Relaxed structures from a DFT study of these cases:
- a 2-atom Ir cluster on α-cristobalite SiO2(101) with 4.9 NH2 per nm²
- a single Ir adatom on α-cristobalite SiO2(101) with 4.9 NH2 per nm²
- a 3-atom Ir cluster on α-cristobalite SiO2(101) with 4.9 NH2 per nm²
- a 4-atom Ir cluster on α-cristobalite SiO2(101) with 4.9 NH2 per nm²
- a 5-atom Ir cluster on α-cristobalite SiO2(101) with 4.9 NH2 per nm²
- a 6-atom Ir cluster on α-cristobalite SiO2(101) with 4.9 NH2 per nm²

They can include metastable forms and reference structures, such as a clean host or a free molecule. Learned potentials proposed many of the starting structures, and made any amorphous part.

A slab (H24Ir3N8O56Si32, net moment 3 μB), relaxed in PBEsol with the first 40 atoms held:
123
Lattice="12.8567 0 0 -2.0524 12.6918 0 0 0 27.6" pbc="T T F"
H 7.08 2.814 2
H 3.353 5.987 2
H -0.375 9.16 2
H 8.755 12.333 2
H 1.73 0.184 2.474
H 10.859 3.357 2.474
H 7.132 6.53 2.474
H 3.405 9.703 2.474
O 5.86 1.102 3.332
O 2.133 4.275 3.332
O 11.262 7.448 3.332
O 7.535 10.621 3.332
Si 6.589 2.542 3.355
Si 2.862 5.715 3.355
Si -0.866 8.888 3.355
Si 8.264 12.061 3.355
Si 2.254 0.294 3.843
O 9.267 0.518 3.774
Si 11.383 3.467 3.843
O 5.539 3.691 3.774
Si 7.656 6.64 3.843
O 1.812 6.864 3.774
Si 3.929 9.813 3.843
O 10.941 10.037 3.774
O 0 2.816 3.898
O 9.129 5.989 3.898
O 5.402 9.162 3.898
O 1.675 12.335 3.898
Si 5.232 0.017 4.345
O 2.383 1.84 4.29
Si 1.505 3.19 4.345
O 11.512 5.013 4.29
Si 10.634 6.363 4.345
O 7.785 8.186 4.29
Si 6.907 9.536 4.345
O 4.058 11.359 4.29
O 7.806 2.578 4.414
O 4.078 5.75 4.414
O 0.351 8.923 4.414
O 9.48 12.096 4.414
Si 9.11 1.718 4.875
O 10.414 2.679 4.881
Si 5.376 4.893 4.855
O 6.688 5.844 4.881
Si 1.653 8.067 4.856
O 2.961 9.021 4.884
Si 10.781 11.237 4.862
O -0.767 12.192 4.881
O 5.213 0.645 5.849
O 1.555 3.839 5.821
O 6.963 10.149 5.842
O 10.666 6.965 5.861
O 5.123 4.32 6.345
O 8.967 1.161 6.399
O 1.441 7.504 6.365
O 10.575 10.66 6.365
O 0.316 2.034 7.289
Si 1.009 3.498 7.298
O 9.344 5.238 7.346
Si 10.094 6.669 7.347
Si 6.386 9.879 7.328
Si 4.688 0.367 7.361
O 5.673 8.427 7.376
O 1.88 11.621 7.374
O -0.101 4.633 7.674
O 5.324 11.05 7.671
O 7.235 3.754 7.818
Si 5.766 4.435 7.83
Si 2.084 7.65 7.848
O 9.059 7.835 7.783
Si 9.509 1.291 7.933
O 3.642 1.492 7.872
O 3.562 7.011 7.875
Si -1.68 10.794 7.871
O -0.209 10.12 7.961
O 11.009 0.702 8.108
O 5.97 5.987 8.288
O 5.939 0.403 8.39
Si 12.56 1.055 8.441
O 2.212 3.623 8.358
Si 8.689 4.186 8.406
O 11.304 6.69 8.449
Si 5.059 7.322 8.415
O 2.183 9.174 8.37
O 7.602 9.97 8.405
Si 1.297 10.538 8.433
O -1.537 12.335 8.35
O 9.577 2.829 8.455
Si -0.24 5.803 8.77
O 1.065 6.806 8.828
Si 8.866 9.049 8.845
Si 5.156 12.184 8.832
O 8.544 0.422 8.913
Si 3.471 2.748 8.91
O 4.821 3.65 8.867
O 10.188 9.996 8.886
N -0.093 1.839 9.958
N 8.68 4.89 9.969
N 5.239 7.97 10.044
N 1.471 11.149 10.026
H 7.986 5.632 10.096
H 4.895 8.943 10.159
H 0.977 12.021 10.233
H 0.896 1.889 10.27
H 6.249 7.984 10.306
N 4.858 11.425 10.338
H -0.185 4.091 10.379
N -0.162 5.127 10.374
N 8.47 8.357 10.372
N 3.052 2.229 10.486
H 3.858 11.337 10.556
H 12.193 1.479 10.725
H 8.597 4.235 10.747
H 9.077 7.588 10.67
Ir 1.859 5.912 10.795
H 1.312 10.477 10.779
H 3.74 1.61 10.924
H 2.949 3.065 11.131
H -0.804 5.482 11.088
Ir 4.115 6.616 11.229
H 8.355 9.008 11.151
H 5.376 11.742 11.156
Ir 3.016 5.006 12.619

A slab (H24Ir3N8O56Si32, net moment 3 μB), relaxed in rev-vdW-DF2 with the first 40 atoms held:
123
Lattice="12.8567 0 0 -2.0524 12.6918 0 0 0 27.6" pbc="T T F"
H 7.08 2.814 2
H 3.353 5.987 2
H -0.375 9.16 2
H 8.755 12.333 2
H 1.73 0.184 2.474
H 10.859 3.357 2.474
H 7.132 6.53 2.474
H 3.405 9.703 2.474
O 5.86 1.102 3.332
O 2.133 4.275 3.332
O 11.262 7.448 3.332
O 7.535 10.621 3.332
Si 6.589 2.542 3.355
Si 2.862 5.715 3.355
Si -0.866 8.888 3.355
Si 8.264 12.061 3.355
Si 2.254 0.294 3.843
O 9.267 0.518 3.774
Si 11.383 3.467 3.843
O 5.539 3.691 3.774
Si 7.656 6.64 3.843
O 1.812 6.864 3.774
Si 3.929 9.813 3.843
O 10.941 10.037 3.774
O 0 2.816 3.898
O 9.129 5.989 3.898
O 5.402 9.162 3.898
O 1.675 12.335 3.898
Si 5.232 0.017 4.345
O 2.383 1.84 4.29
Si 1.505 3.19 4.345
O 11.512 5.013 4.29
Si 10.634 6.363 4.345
O 7.785 8.186 4.29
Si 6.907 9.536 4.345
O 4.058 11.359 4.29
O 7.806 2.578 4.414
O 4.078 5.75 4.414
O 0.351 8.923 4.414
O 9.48 12.096 4.414
Si 9.108 1.715 4.877
O 10.416 2.678 4.892
Si 5.374 4.889 4.861
O 6.689 5.845 4.892
Si 1.651 8.064 4.862
O 2.963 9.02 4.894
Si 10.779 11.235 4.867
O -0.765 12.191 4.891
O 5.225 0.651 5.85
O 1.549 3.844 5.826
O 6.96 10.167 5.841
O 10.665 6.983 5.857
O 5.119 4.295 6.346
O 8.945 1.132 6.392
O 1.437 7.481 6.366
O 10.56 10.634 6.361
O 0.327 2.025 7.3
Si 1.008 3.5 7.31
O 9.351 5.232 7.33
Si 10.085 6.677 7.34
Si 6.381 9.887 7.328
Si 4.686 0.362 7.357
O 5.68 8.421 7.351
O 1.889 11.604 7.361
O -0.115 4.623 7.701
O 5.304 11.041 7.694
O 7.254 3.721 7.806
Si 5.782 4.404 7.826
Si 2.089 7.62 7.849
O 9.032 7.831 7.781
Si 9.525 1.26 7.914
O 3.626 1.486 7.853
O 3.567 6.966 7.879
O -0.193 10.073 7.915
Si -1.665 10.761 7.858
O 11.019 0.638 8.051
O 5.99 5.965 8.273
O -1.498 12.308 8.325
O 5.928 0.406 8.405
Si 12.562 1.012 8.422
O 9.626 2.807 8.414
O 2.214 3.626 8.375
Si 8.717 4.157 8.385
O 11.297 6.712 8.443
Si 5.075 7.302 8.38
O 2.214 9.153 8.361
O 7.596 9.973 8.413
Si 1.305 10.509 8.414
Si -0.257 5.812 8.784
O 1.067 6.792 8.838
O 8.55 0.42 8.915
Si 3.473 2.733 8.91
O 4.835 3.627 8.873
Si 8.863 9.047 8.853
O 10.202 9.976 8.887
Si 5.151 12.19 8.852
N -0.16 1.767 9.963
N 8.713 4.841 9.961
N 5.213 7.92 10.026
N 1.434 11.12 10.013
H 8.017 5.574 10.118
H 4.837 8.875 10.148
H 0.916 11.975 10.225
H 0.807 1.831 10.318
H 6.215 7.967 10.298
H -0.281 4.126 10.435
N -0.226 5.157 10.402
N 8.476 8.357 10.385
N 4.883 11.46 10.378
N 3.074 2.177 10.481
H 3.899 11.352 10.64
H 12.097 1.396 10.699
H 8.663 4.178 10.734
H 9.092 7.604 10.698
H 1.303 10.441 10.765
H 3.77 1.557 10.903
Ir 1.839 5.899 10.885
H 2.941 2.974 11.145
H -0.873 5.547 11.091
H 8.341 9.011 11.157
H 5.436 11.766 11.174
Ir 4.113 6.578 11.32
Ir 2.973 5.014 12.757

A slab (H24Ir4N8O56Si32, net moment 2 μB), relaxed in r2SCAN+rVV10 with the first 40 atoms held:
124
Lattice="12.8567 0 0 -2.0524 12.6918 0 0 0 27.6" pbc="T T F"
H 7.08 2.814 2
H 3.353 5.987 2
H -0.375 9.16 2
H 8.755 12.333 2
H 1.73 0.184 2.474
H 10.859 3.357 2.474
H 7.132 6.53 2.474
H 3.405 9.703 2.474
O 5.86 1.102 3.332
O 2.133 4.275 3.332
O 11.262 7.448 3.332
O 7.535 10.621 3.332
Si 6.589 2.542 3.355
Si 2.862 5.715 3.355
Si -0.866 8.888 3.355
Si 8.264 12.061 3.355
Si 2.254 0.294 3.843
O 9.267 0.518 3.774
Si 11.383 3.467 3.843
O 5.539 3.691 3.774
Si 7.656 6.64 3.843
O 1.812 6.864 3.774
Si 3.929 9.813 3.843
O 10.941 10.037 3.774
O 0 2.816 3.898
O 9.129 5.989 3.898
O 5.402 9.162 3.898
O 1.675 12.335 3.898
Si 5.232 0.017 4.345
O 2.383 1.84 4.29
Si 1.505 3.19 4.345
O 11.512 5.013 4.29
Si 10.634 6.363 4.345
O 7.785 8.186 4.29
Si 6.907 9.536 4.345
O 4.058 11.359 4.29
O 7.806 2.578 4.414
O 4.078 5.75 4.414
O 0.351 8.923 4.414
O 9.48 12.096 4.414
Si 5.375 4.895 4.834
Si 1.647 8.063 4.85
Si 10.78 11.239 4.849
Si 9.107 1.718 4.857
O 10.408 2.676 4.865
O 6.679 5.848 4.868
O 2.954 9.018 4.865
O -0.773 12.194 4.865
O 5.201 0.636 5.849
O 1.531 3.857 5.803
O 10.678 6.994 5.832
O 6.964 10.153 5.834
O 5.161 4.289 6.314
O 1.442 7.469 6.333
O 10.589 10.67 6.347
O 8.946 1.146 6.362
O 0.272 2.129 7.317
Si 0.967 3.59 7.283
O 9.37 5.284 7.311
Si 10.129 6.712 7.321
O 5.62 8.484 7.342
Si 6.383 9.912 7.315
Si 4.702 0.37 7.365
O 1.887 11.641 7.418
O -0.086 4.732 7.68
O 9.08 7.877 7.722
O 5.349 11.094 7.662
O 7.299 3.777 7.797
Si 5.841 4.445 7.766
O 3.537 6.948 7.841
Si 2.045 7.588 7.83
Si -1.666 10.807 7.843
Si 9.546 1.284 7.864
O 3.673 1.519 7.878
O -0.197 10.143 7.928
O 11.033 0.667 7.968
O 5.978 6.007 8.182
O 9.645 2.83 8.335
O 2.235 3.668 8.281
Si 8.776 4.192 8.345
Si 5.037 7.312 8.279
O 2.204 9.141 8.26
O -1.525 12.352 8.31
O 5.958 0.425 8.377
Si 12.558 1.055 8.388
O 11.313 6.745 8.411
O 7.581 9.936 8.402
Si 1.319 10.488 8.406
Si 3.508 2.845 8.793
O 4.878 3.689 8.816
O 1.071 6.803 8.831
Si 8.883 9.058 8.809
O 10.183 10.027 8.839
Si 5.19 12.23 8.816
O 8.572 0.465 8.867
Si -0.247 5.862 8.855
N -0.046 1.728 9.937
N 8.815 4.849 9.916
N 5.119 7.795 9.97
N 1.497 10.992 10.03
H -0.269 2.713 10.078
H 8.323 5.723 10.064
H 4.838 8.77 10.113
H 6.078 7.72 10.322
N 8.546 8.347 10.333
N 4.94 11.502 10.333
H 0.931 11.769 10.342
N -0.496 5.157 10.363
N 3.182 2.559 10.491
H 2.243 2.166 10.605
H 3.974 11.365 10.61
H 12.512 1.2 10.745
H 8.636 4.228 10.692
H 11.422 5.156 10.736
H 9.291 7.776 10.713
H 1.462 10.252 10.722
H 3.857 1.98 10.985
H 0.208 5.236 11.104
H 8.241 8.983 11.059
H 5.505 11.782 11.119
Ir 3.746 6.76 11.274
Ir 3.023 4.513 11.463
Ir 2.332 7.328 12.964
Ir 1.648 5.133 13.177

A slab (H24Ir4N8O56Si32), relaxed in r2SCAN+rVV10 with the first 40 atoms held:
124
Lattice="12.8567 0 0 -2.0524 12.6918 0 0 0 27.6" pbc="T T F"
H 7.08 2.814 2
H 3.353 5.987 2
H -0.375 9.16 2
H 8.755 12.333 2
H 1.73 0.184 2.474
H 10.859 3.357 2.474
H 7.132 6.53 2.474
H 3.405 9.703 2.474
O 5.86 1.102 3.332
O 2.133 4.275 3.332
O 11.262 7.448 3.332
O 7.535 10.621 3.332
Si 6.589 2.542 3.355
Si 2.862 5.715 3.355
Si -0.866 8.888 3.355
Si 8.264 12.061 3.355
Si 2.254 0.294 3.843
O 9.267 0.518 3.774
Si 11.383 3.467 3.843
O 5.539 3.691 3.774
Si 7.656 6.64 3.843
O 1.812 6.864 3.774
Si 3.929 9.813 3.843
O 10.941 10.037 3.774
O 0 2.816 3.898
O 9.129 5.989 3.898
O 5.402 9.162 3.898
O 1.675 12.335 3.898
Si 5.232 0.017 4.345
O 2.383 1.84 4.29
Si 1.505 3.19 4.345
O 11.512 5.013 4.29
Si 10.634 6.363 4.345
O 7.785 8.186 4.29
Si 6.907 9.536 4.345
O 4.058 11.359 4.29
O 7.806 2.578 4.414
O 4.078 5.75 4.414
O 0.351 8.923 4.414
O 9.48 12.096 4.414
Si 9.103 1.716 4.848
Si 5.367 4.894 4.836
Si 10.783 11.244 4.846
O 10.402 2.677 4.871
O 6.683 5.837 4.872
Si 1.653 8.062 4.853
O 2.953 9.023 4.861
O -0.772 12.197 4.864
O 5.331 0.675 5.81
O 1.463 3.89 5.803
O 6.961 10.167 5.827
O 10.671 6.883 5.881
O 8.914 1.097 6.332
O 5.072 4.322 6.317
O 1.494 7.474 6.343
O 10.618 10.69 6.354
Si 4.77 0.392 7.287
O 0.19 2.231 7.336
Si 0.974 3.654 7.326
Si 6.411 9.892 7.314
O 1.948 11.671 7.274
Si 10.218 6.733 7.428
O 5.712 8.437 7.352
O 7.253 3.79 7.616
O 9.369 5.36 7.63
O 3.718 1.544 7.662
O 9.19 7.97 7.701
O 5.348 11.039 7.701
Si 9.537 1.231 7.816
Si 5.77 4.427 7.759
Si 2.096 7.679 7.835
Si -1.591 10.902 7.823
O 11.029 0.635 7.896
O -0.003 4.801 7.893
O 3.571 6.996 7.94
O -0.137 10.219 7.921
O 2.307 3.601 8.24
O 2.287 9.247 8.188
O -1.463 12.458 8.249
O 9.611 2.793 8.25
Si 8.679 4.098 8.317
O 5.925 5.95 8.293
Si 1.397 10.582 8.334
O 5.979 0.421 8.359
Si 12.523 1.099 8.357
Si 5.091 7.35 8.381
O 7.647 9.982 8.361
O 11.45 6.837 8.468
Si 8.991 9.174 8.748
Si 3.537 2.71 8.765
O 4.9 3.601 8.85
Si 5.192 12.209 8.818
O 8.582 0.44 8.858
O 1.098 7.051 8.902
O 10.255 10.17 8.859
Si -0.049 5.894 9.16
N -0.2 1.717 9.946
N 1.607 11.208 9.909
N 8.241 4.293 10.031
N 5.328 7.967 9.954
H 5.17 8.959 10.106
H 1.364 12.18 10.074
H 12.179 2.595 10.154
H 7.553 5.037 10.152
N 3.23 2.057 10.306
H 1.291 3.929 10.333
H 7.804 3.431 10.361
N 1.114 4.923 10.364
N 8.894 8.506 10.353
N 4.944 11.526 10.357
H 2.266 1.864 10.548
H 8.07 7.936 10.525
H 1.968 5.43 10.571
Ir 10.63 7.198 10.616
H 3.972 11.368 10.6
H 12.485 1.074 10.707
H 4.974 7.445 10.742
H 1.291 10.637 10.681
H 3.765 2.353 11.106
H 8.936 9.193 11.1
H 5.466 11.882 11.142
Ir 9.888 4.941 11.155
Ir -0.544 5.544 11.387
Ir 10.616 6.408 12.938

A slab (H24Ir4N8O56Si32), relaxed in r2SCAN+rVV10 with the first 40 atoms held:
124
Lattice="12.8567 0 0 -2.0524 12.6918 0 0 0 27.6" pbc="T T F"
H 7.08 2.814 2
H 3.353 5.987 2
H -0.375 9.16 2
H 8.755 12.333 2
H 1.73 0.184 2.474
H 10.859 3.357 2.474
H 7.132 6.53 2.474
H 3.405 9.703 2.474
O 5.86 1.102 3.332
O 2.133 4.275 3.332
O 11.262 7.448 3.332
O 7.535 10.621 3.332
Si 6.589 2.542 3.355
Si 2.862 5.715 3.355
Si -0.866 8.888 3.355
Si 8.264 12.061 3.355
Si 2.254 0.294 3.843
O 9.267 0.518 3.774
Si 11.383 3.467 3.843
O 5.539 3.691 3.774
Si 7.656 6.64 3.843
O 1.812 6.864 3.774
Si 3.929 9.813 3.843
O 10.941 10.037 3.774
O 0 2.816 3.898
O 9.129 5.989 3.898
O 5.402 9.162 3.898
O 1.675 12.335 3.898
Si 5.232 0.017 4.345
O 2.383 1.84 4.29
Si 1.505 3.19 4.345
O 11.512 5.013 4.29
Si 10.634 6.363 4.345
O 7.785 8.186 4.29
Si 6.907 9.536 4.345
O 4.058 11.359 4.29
O 7.806 2.578 4.414
O 4.078 5.75 4.414
O 0.351 8.923 4.414
O 9.48 12.096 4.414
Si 9.103 1.716 4.849
Si 5.373 4.894 4.845
O 10.403 2.679 4.869
O 6.683 5.844 4.869
Si 1.653 8.065 4.852
O 2.955 9.022 4.865
Si 10.78 11.239 4.851
O -0.774 12.194 4.865
O 5.284 0.654 5.823
O 1.538 3.843 5.82
O 10.59 6.976 5.842
O 6.952 10.202 5.809
O 8.92 1.11 6.339
O 5.152 4.325 6.34
O 1.489 7.481 6.346
O 10.603 10.667 6.353
Si 4.733 0.394 7.315
O 0.224 2.158 7.315
Si 0.999 3.577 7.316
O 5.766 8.459 7.347
Si 6.411 9.937 7.296
Si 10.176 6.768 7.386
O 1.949 11.65 7.354
O 9.418 5.343 7.545
O 3.693 1.566 7.687
O -0.043 4.731 7.744
O 5.324 11.058 7.688
Si 9.543 1.227 7.827
O 7.287 3.808 7.797
Si 5.796 4.444 7.813
Si 2.13 7.634 7.828
O 9.116 7.91 7.848
Si -1.604 10.852 7.829
O 11.029 0.614 7.903
O 3.63 7.029 7.874
O -0.148 10.176 7.901
O 9.645 2.786 8.271
O 5.957 5.978 8.314
O 11.506 6.919 8.279
O 2.217 9.181 8.282
O 7.663 10.061 8.314
O -1.479 12.402 8.261
O 5.968 0.451 8.359
Si 12.533 1.055 8.361
O 2.237 3.602 8.351
Si 8.769 4.128 8.365
Si 5.131 7.378 8.371
Si 1.361 10.551 8.393
Si 3.514 2.72 8.817
Si -0.162 5.941 8.824
O 1.218 6.786 8.847
Si 8.938 9.198 8.798
Si 5.172 12.225 8.815
O 8.573 0.44 8.858
O 4.863 3.637 8.858
O 10.252 10.112 8.872
N -0.165 1.69 9.932
N 5.329 8.012 9.947
N 1.527 11.166 9.969
H 12.401 2.645 10.114
N 8.586 4.466 10.097
H 5.103 8.995 10.081
H 1.305 12.145 10.123
H 7.954 5.246 10.28
N 4.92 11.52 10.344
N 3.255 2.044 10.352
N -0.497 5.346 10.398
N 8.581 8.692 10.444
H 7.655 8.257 10.495
H 2.287 1.957 10.637
H 8.217 3.651 10.585
H 3.946 11.345 10.577
H 12.476 1.106 10.726
H 4.94 7.482 10.715
H 1.153 10.606 10.728
Ir 10.496 5.027 10.763
H 3.84 2.316 11.125
H 8.532 9.502 11.059
H 5.413 11.898 11.138
Ir 10.163 7.477 11.24
Ir -0.488 6.501 11.88
H 9.173 7.29 12.406
H 0.221 9.627 12.377
Ir -0.986 8.644 12.649

A slab (H24Ir4N8O56Si32, net moment 4 μB), relaxed in r2SCAN+rVV10 with the first 40 atoms held:
124
Lattice="12.8567 0 0 -2.0524 12.6918 0 0 0 27.6" pbc="T T F"
H 7.08 2.814 2
H 3.353 5.987 2
H -0.375 9.16 2
H 8.755 12.333 2
H 1.73 0.184 2.474
H 10.859 3.357 2.474
H 7.132 6.53 2.474
H 3.405 9.703 2.474
O 5.86 1.102 3.332
O 2.133 4.275 3.332
O 11.262 7.448 3.332
O 7.535 10.621 3.332
Si 6.589 2.542 3.355
Si 2.862 5.715 3.355
Si -0.866 8.888 3.355
Si 8.264 12.061 3.355
Si 2.254 0.294 3.843
O 9.267 0.518 3.774
Si 11.383 3.467 3.843
O 5.539 3.691 3.774
Si 7.656 6.64 3.843
O 1.812 6.864 3.774
Si 3.929 9.813 3.843
O 10.941 10.037 3.774
O 0 2.816 3.898
O 9.129 5.989 3.898
O 5.402 9.162 3.898
O 1.675 12.335 3.898
Si 5.232 0.017 4.345
O 2.383 1.84 4.29
Si 1.505 3.19 4.345
O 11.512 5.013 4.29
Si 10.634 6.363 4.345
O 7.785 8.186 4.29
Si 6.907 9.536 4.345
O 4.058 11.359 4.29
O 7.806 2.578 4.414
O 4.078 5.75 4.414
O 0.351 8.923 4.414
O 9.48 12.096 4.414
Si 9.107 1.717 4.844
Si 5.378 4.895 4.846
Si 1.65 8.065 4.839
Si 10.781 11.242 4.836
O 10.405 2.676 4.87
O 6.68 5.849 4.867
O 2.95 9.029 4.864
O -0.769 12.191 4.865
O 1.479 3.865 5.822
O 10.626 7.007 5.822
O 6.969 10.183 5.827
O 5.243 0.56 5.867
O 8.933 1.098 6.33
O 5.231 4.29 6.341
O 1.46 7.448 6.3
O 10.588 10.664 6.329
O 0.469 1.949 7.218
Si 1.074 3.457 7.343
O 5.958 8.252 7.256
Si 6.576 9.736 7.322
Si 4.861 0.206 7.394
O 9.704 5.141 7.376
Si 10.456 6.597 7.382
O 2.214 11.402 7.546
O 3.741 6.933 7.573
O 11.153 0.535 7.731
Si 2.19 7.387 7.734
O -0.063 10.124 7.674
Si 9.653 1.123 7.776
O 7.442 3.798 7.765
Si 5.915 4.343 7.801
Si -1.539 10.764 7.761
O 3.768 1.263 7.909
O 5.478 10.757 7.927
O 9.345 7.62 8.026
O -0.046 4.338 8.077
O -0.972 6.696 8.072
O 2.443 3.467 8.216
O 6.196 0.341 8.303
Si 12.643 0.941 8.266
O 9.734 2.647 8.33
Si 8.958 4.055 8.276
Si 5.168 7.249 8.251
O 2.236 8.906 8.343
O 7.859 9.779 8.295
O -1.386 12.272 8.317
O 5.985 5.851 8.398
Si 1.39 10.265 8.351
O 1.476 6.334 8.667
O 8.771 0.235 8.803
Si 3.642 2.593 8.831
O 5.043 3.425 8.807
O 10.389 9.987 8.82
Si 5.331 12.082 8.843
Si 9.149 8.976 8.852
Si -0.03 5.698 9.097
N -0.178 1.638 9.829
N 5.148 7.963 9.812
H 12.257 2.561 9.884
H 4.666 8.855 9.863
N 8.92 4.588 9.965
H 8.238 5.332 10.1
N 1.175 10.683 10.057
H 0.741 11.596 10.197
N 3.346 2.145 10.449
N 4.886 11.57 10.414
H 1.852 4.832 10.524
H 12.349 1.07 10.598
H 8.654 3.828 10.59
N 0.843 4.894 10.624
Ir 10.799 5.439 10.561
H 4.799 7.377 10.56
N 8.84 8.651 10.56
H 2.062 10.702 10.56
H 2.377 1.98 10.693
H 8.018 8.069 10.716
H 5.525 10.972 10.917
Ir -0.111 9.105 10.955
H 4.529 12.279 11.04
H 0.479 4.074 11.092
H 8.69 9.507 11.087
H 3.827 2.627 11.191
Ir 10.762 7.785 11.16
Ir 0.114 6.731 11.292

A slab (H24Ir4N8O56Si32, net moment 2 μB), relaxed in r2SCAN+rVV10 with the first 40 atoms held:
124
Lattice="12.8567 0 0 -2.0524 12.6918 0 0 0 27.6" pbc="T T F"
H 7.08 2.814 2
H 3.353 5.987 2
H -0.375 9.16 2
H 8.755 12.333 2
H 1.73 0.184 2.474
H 10.859 3.357 2.474
H 7.132 6.53 2.474
H 3.405 9.703 2.474
O 5.86 1.102 3.332
O 2.133 4.275 3.332
O 11.262 7.448 3.332
O 7.535 10.621 3.332
Si 6.589 2.542 3.355
Si 2.862 5.715 3.355
Si -0.866 8.888 3.355
Si 8.264 12.061 3.355
Si 2.254 0.294 3.843
O 9.267 0.518 3.774
Si 11.383 3.467 3.843
O 5.539 3.691 3.774
Si 7.656 6.64 3.843
O 1.812 6.864 3.774
Si 3.929 9.813 3.843
O 10.941 10.037 3.774
O 0 2.816 3.898
O 9.129 5.989 3.898
O 5.402 9.162 3.898
O 1.675 12.335 3.898
Si 5.232 0.017 4.345
O 2.383 1.84 4.29
Si 1.505 3.19 4.345
O 11.512 5.013 4.29
Si 10.634 6.363 4.345
O 7.785 8.186 4.29
Si 6.907 9.536 4.345
O 4.058 11.359 4.29
O 7.806 2.578 4.414
O 4.078 5.75 4.414
O 0.351 8.923 4.414
O 9.48 12.096 4.414
Si 5.375 4.895 4.835
Si 10.78 11.24 4.849
Si 9.107 1.718 4.857
O 10.408 2.675 4.866
O 6.679 5.848 4.868
Si 1.647 8.062 4.85
O 2.953 9.019 4.864
O -0.773 12.194 4.865
O 1.534 3.852 5.805
O 10.672 6.989 5.834
O 6.977 10.163 5.829
O 5.198 0.631 5.852
O 5.16 4.297 6.317
O 1.442 7.465 6.332
O 10.59 10.671 6.347
O 8.934 1.148 6.362
O 0.25 2.121 7.3
Si 0.952 3.578 7.277
O 9.371 5.271 7.317
Si 10.126 6.702 7.323
O 5.612 8.479 7.291
Si 6.378 9.905 7.297
Si 4.697 0.371 7.368
O 1.87 11.648 7.428
O 5.337 11.081 7.645
O -0.098 4.727 7.665
O 9.072 7.862 7.728
O 7.282 3.783 7.816
Si 5.829 4.461 7.773
O 3.537 6.955 7.845
Si 2.041 7.586 7.831
Si -1.678 10.81 7.848
Si 9.53 1.276 7.866
O 3.682 1.53 7.882
O -0.21 10.147 7.948
O 11.017 0.659 7.964
O 5.975 6.021 8.19
O 2.204 3.643 8.294
Si 5.038 7.331 8.267
O 2.191 9.141 8.257
O -1.541 12.354 8.32
O 5.954 0.414 8.38
Si 12.54 1.057 8.384
O 9.621 2.817 8.352
Si 8.765 4.189 8.356
O 11.311 6.74 8.412
O 7.557 9.912 8.404
Si 1.309 10.488 8.414
Si 3.496 2.849 8.802
O 4.851 3.721 8.823
Si -0.249 5.852 8.847
O 1.07 6.791 8.827
Si 8.871 9.049 8.808
O 10.162 10.028 8.835
Si 5.182 12.209 8.807
O 8.562 0.443 8.867
N -0.075 1.747 9.926
N 8.813 4.855 9.923
N 5.159 7.874 9.94
N 1.505 10.979 10.04
H -0.294 2.735 10.056
H 8.335 5.738 10.059
H 4.947 8.871 10.053
N -0.493 5.128 10.348
H 6.114 7.748 10.29
N 8.543 8.342 10.336
N 4.928 11.449 10.312
H 0.948 11.757 10.367
N 3.203 2.575 10.504
H 3.956 11.315 10.57
H 12.484 1.228 10.74
H 2.251 2.237 10.663
H 8.611 4.244 10.702
H 11.419 5.112 10.708
H 9.293 7.773 10.713
H 1.47 10.23 10.724
H 3.862 1.987 11.006
H 0.199 5.215 11.104
H 8.245 8.98 11.063
H 5.468 11.747 11.11
Ir 3.735 6.916 11.241
Ir 3.236 4.625 11.336
Ir 2.198 7.295 12.898
Ir 1.719 5.042 13.018
